Relaxed structures from a DFT study of one Ta atom on free-standing pristine monolayer 1T-HfSe2

They can include metastable forms and reference structures, such as a clean host or a free molecule. Learned potentials proposed many of the starting structures, and made any amorphous part.

A slab (Hf16Se32Ta, net moment 3 μB), relaxed in r2SCAN+rVV10:
49
Lattice="15.019 0 0 -7.5095 13.0068 0 0 0 17" pbc="T T F"
Se 6.58 12.47 6.539
Se 4.723 2.728 6.601
Se 8.446 2.725 6.605
Se 6.584 5.949 6.604
Se 0.91 2.695 6.672
Se 12.23 2.694 6.692
Se -0.934 5.965 6.683
Se 2.798 5.97 6.659
Se 10.334 5.969 6.67
Se -2.814 9.217 6.684
Se 0.933 9.212 6.683
Se 4.698 9.236 6.682
Se 8.446 9.25 6.69
Se -4.723 12.449 6.674
Se -0.944 12.45 6.66
Se 2.835 12.461 6.685
Hf 2.858 1.654 8.097
Hf 10.266 1.673 8.132
Hf 6.583 8.059 8.125
Hf 6.565 1.613 8.202
Hf 0.931 4.848 8.23
Hf -2.804 4.857 8.218
Hf 4.676 4.883 8.199
Hf 8.462 4.889 8.212
Hf 2.804 8.127 8.234
Hf -4.709 8.157 8.219
Hf -2.855 11.4 8.229
Hf 0.925 11.372 8.231
Hf 4.743 11.413 8.182
Hf 14.077 1.501 8.264
Hf -0.959 8.125 8.259
Hf 8.331 11.446 8.276
Se 6.569 3.795 9.735
Se 4.71 0.568 9.76
Se 8.441 0.563 9.754
Se -0.943 3.751 9.786
Se 2.846 3.797 9.757
Se 10.312 3.788 9.77
Se -2.832 7.039 9.785
Se 0.944 7.038 9.79
Se 4.706 7.029 9.752
Se 8.434 7.037 9.771
Se -4.736 10.32 9.789
Se -0.943 10.308 9.79
Se 2.85 10.32 9.767
Se 12.036 0.608 9.904
Se 1.16 0.679 9.899
Se 6.538 10.107 9.903
Ta 6.62 12.483 10.461

A slab (Hf16Se32Ta, net moment 3 μB), relaxed in r2SCAN+rVV10:
49
Lattice="15.019 0 0 -7.5095 13.0068 0 0 0 17" pbc="T T F"
Se 1.001 2.749 6.505
Se 8.411 2.746 6.536
Se 12.119 2.758 6.519
Se 2.859 5.981 6.539
Se 10.276 5.976 6.534
Se -2.833 9.21 6.536
Se 0.948 9.208 6.546
Se 4.698 9.166 6.542
Se 6.568 12.393 6.504
Se -0.944 12.481 6.535
Se 4.733 2.751 6.551
Se -0.947 5.954 6.576
Se 6.56 5.969 6.599
Se 8.433 9.159 6.551
Se -4.711 12.476 6.575
Se 2.819 12.477 6.577
Hf 14.073 1.631 7.855
Hf 2.902 1.678 8.043
Hf 1.026 4.928 8.046
Hf 4.693 11.28 8.046
Hf 8.446 11.28 8.041
Hf 6.577 1.612 8.14
Hf 10.239 1.677 8.06
Hf 12.115 4.926 8.06
Hf -4.676 8.133 8.139
Hf -0.943 8.136 8.091
Hf 2.794 8.141 8.141
Hf -2.804 11.375 8.098
Hf 0.929 11.38 8.093
Hf 4.721 4.892 8.187
Hf 8.43 4.889 8.178
Hf 6.572 8.096 8.188
Se 4.687 0.539 9.672
Se 8.449 0.531 9.673
Se 2.792 3.783 9.669
Se 6.57 3.782 9.729
Se 10.337 3.788 9.676
Se -0.955 3.928 9.749
Se -2.806 7.05 9.672
Se 0.929 7.039 9.676
Se 4.682 7.052 9.723
Se 8.458 7.052 9.728
Se -4.696 10.304 9.673
Se -0.939 10.296 9.657
Se 2.817 10.308 9.677
Se 6.569 10.324 9.669
Se 1.085 0.459 9.752
Se 12.074 0.488 9.751
Ta -0.921 1.612 10.496

A slab (Hf16Se32Ta, net moment 3 μB), relaxed in r2SCAN+rVV10:
49
Lattice="15.019 0 0 -7.5095 13.0068 0 0 0 17" pbc="T T F"
Se -4.735 12.499 6.537
Se 8.426 2.758 6.605
Se 12.141 2.758 6.604
Se 10.284 5.987 6.609
Se 0.93 2.715 6.686
Se 4.621 2.715 6.688
Se -0.965 5.988 6.669
Se 2.775 5.985 6.687
Se 6.517 5.988 6.67
Se 0.904 9.238 6.684
Se 4.647 9.239 6.684
Se -2.86 9.261 6.694
Se 8.412 9.263 6.695
Se -1.005 12.48 6.678
Se 2.776 12.469 6.658
Se 6.557 12.479 6.677
Hf 6.583 1.687 8.111
Hf 13.988 1.684 8.108
Hf 10.283 8.078 8.146
Hf 10.286 1.632 8.198
Hf 0.906 4.857 8.229
Hf 4.645 4.86 8.228
Hf 8.393 4.907 8.212
Hf 12.179 4.907 8.211
Hf -0.972 8.158 8.225
Hf 6.526 8.162 8.223
Hf -6.525 11.45 8.222
Hf -2.933 11.445 8.211
Hf 0.894 11.399 8.235
Hf 4.664 11.401 8.235
Hf 2.776 1.507 8.294
Hf 2.777 8.125 8.26
Se 10.285 3.817 9.738
Se 8.422 0.59 9.752
Se 12.147 0.591 9.753
Se -1.005 3.817 9.771
Se 2.776 3.767 9.796
Se 6.554 3.816 9.772
Se -2.868 7.062 9.766
Se 0.889 7.061 9.791
Se 4.663 7.061 9.79
Se 8.419 7.062 9.768
Se -1.017 10.338 9.774
Se 2.776 10.331 9.791
Se 6.568 10.338 9.777
Se 0.673 0.66 9.905
Se 4.872 0.653 9.904
Se -4.731 10.167 9.91
Ta -4.739 12.552 10.463

A slab (Hf16Se32Ta, net moment 3 μB), relaxed in r2SCAN+rVV10:
49
Lattice="15.019 0 0 -7.5095 13.0068 0 0 0 17" pbc="T T F"
Se 4.709 2.723 6.798
Se 8.426 2.722 6.797
Se 6.57 5.944 6.799
Se 12.214 2.749 6.911
Se 0.928 2.751 6.9
Se -0.939 5.962 6.909
Se 2.797 5.973 6.862
Se 10.342 5.972 6.862
Se -2.82 9.213 6.909
Se 0.938 9.217 6.91
Se 4.653 9.208 6.915
Se 8.484 9.206 6.908
Se -4.668 12.435 6.909
Se -0.941 12.444 6.861
Se 2.785 12.441 6.902
Se 6.569 12.462 7.526
Hf 6.565 1.637 8.403
Hf 2.89 1.67 8.373
Hf 10.238 1.667 8.374
Hf 4.696 4.875 8.405
Hf 8.442 4.873 8.405
Hf 6.576 8.036 8.376
Hf -0.938 8.125 8.428
Hf -0.929 1.896 8.523
Hf 0.973 4.93 8.465
Hf 12.17 4.92 8.466
Hf -4.667 8.085 8.464
Hf 2.797 8.092 8.468
Hf -6.347 11.245 8.539
Hf 4.451 11.263 8.53
Hf -2.773 11.384 8.465
Hf 0.871 11.384 8.465
Se 4.722 0.576 9.98
Se 8.414 0.577 9.98
Se 2.858 3.804 9.981
Se 6.569 3.793 9.97
Se 10.28 3.805 9.982
Se 4.707 7.004 9.981
Se 8.434 7.003 9.982
Se -2.804 7.055 10.033
Se 0.921 7.051 10.035
Se -0.937 10.283 10.034
Se 1.175 0.68 10.132
Se 11.95 0.674 10.138
Se -0.942 3.888 10.14
Se 6.583 10.022 10.144
Se -4.601 10.246 10.146
Se 2.73 10.243 10.142
Ta 6.563 12.467 10.203

A slab (Hf16Se32Ta, net moment 3 μB), relaxed in r2SCAN+rVV10:
49
Lattice="15.019 0 0 -7.5095 13.0068 0 0 0 17" pbc="T T F"
Se 11.977 2.816 6.208
Se 8.423 8.969 6.205
Se 10.253 5.92 6.346
Se 6.478 5.892 6.45
Se -0.924 5.965 6.391
Se -2.809 9.227 6.39
Se 4.656 9.207 6.437
Se 2.791 12.441 6.437
Se 1.104 2.728 6.488
Se 8.34 2.665 6.452
Se 2.834 5.97 6.483
Se 0.984 9.243 6.461
Se -0.924 12.477 6.484
Se -4.596 12.602 6.488
Se 4.553 2.631 6.678
Se 6.616 12.492 6.676
Hf -1.058 1.953 7.593
Hf -6.348 11.117 7.593
Hf 10.263 1.635 7.937
Hf 12.124 4.921 7.904
Hf 10.329 8.045 7.898
Hf -0.937 8.129 7.901
Hf 6.551 8.073 7.934
Hf 8.38 4.843 7.984
Hf 0.943 4.921 8.017
Hf 2.819 8.114 8.048
Hf 4.613 11.34 8.005
Hf -2.779 11.371 8.02
Hf 0.919 11.391 8.05
Hf 6.476 1.623 8.093
Hf 4.635 4.801 8.094
Hf 2.468 1.428 8.473
Se -1.017 3.778 9.448
Se -4.747 10.238 9.448
Ta 7.213 12.837 9.41
Se 12.282 0.653 9.474
Se 10.32 3.804 9.497
Se -2.829 7.043 9.481
Se 8.451 7.038 9.494
Se 6.706 10.313 9.473
Se 8.491 0.555 9.589
Se 6.577 3.799 9.63
Se 0.893 7.071 9.558
Se 4.724 7.08 9.588
Se -0.94 10.249 9.56
Se 2.84 10.312 9.623
Se 4.704 0.427 9.668
Se 2.72 3.865 9.668
Se 1.387 0.805 10.795

A slab (Hf16Se32Ta, net moment 3 μB), relaxed in r2SCAN+rVV10:
49
Lattice="15.019 0 0 -7.5095 13.0068 0 0 0 17" pbc="T T F"
Se 6.123 12.196 6.208
Se 4.784 9.141 7.328
Se 2.803 12.586 7.327
Se 4.666 2.698 7.369
Se 8.447 2.76 7.435
Se 2.78 5.928 7.409
Se 6.612 5.938 7.437
Se 0.929 9.208 7.362
Se -0.986 12.454 7.402
Se 0.801 2.696 7.521
Se 12.251 2.774 7.549
Se -0.946 5.968 7.504
Se 10.335 5.967 7.517
Se -2.814 9.204 7.498
Se 8.523 9.23 7.548
Se -4.774 12.357 7.52
Ta 0.297 0.172 7.586
Hf 5.031 11.577 8.526
Hf 6.584 1.621 8.942
Hf 4.685 4.897 8.947
Hf 2.867 8.211 8.902
Hf 1.027 11.39 8.896
Hf 10.282 1.64 8.981
Hf 2.891 1.669 8.987
Hf 6.561 8.088 8.979
Hf -0.877 8.167 9.01
Hf 0.955 4.937 9.063
Hf 8.442 4.88 9.093
Hf -2.824 4.965 9.102
Hf -4.618 8.088 9.094
Hf -2.758 11.375 9.057
Hf 13.852 1.892 9.4
Hf 8.564 11.055 9.403
Se 0.889 0.516 10.317
Se 2.954 10.382 10.312
Se 12.102 0.407 10.509
Se 8.428 0.531 10.509
Se 6.521 3.764 10.532
Se 4.672 7.039 10.512
Se 1.028 7.117 10.546
Se -0.833 10.345 10.541
Se 6.403 10.28 10.509
Se 4.716 0.569 10.556
Se 2.851 3.801 10.558
Se 10.312 3.783 10.609
Se 8.43 7.044 10.605
Se -2.746 7.09 10.651
Se -0.917 4.037 10.792
Se -4.469 10.194 10.788
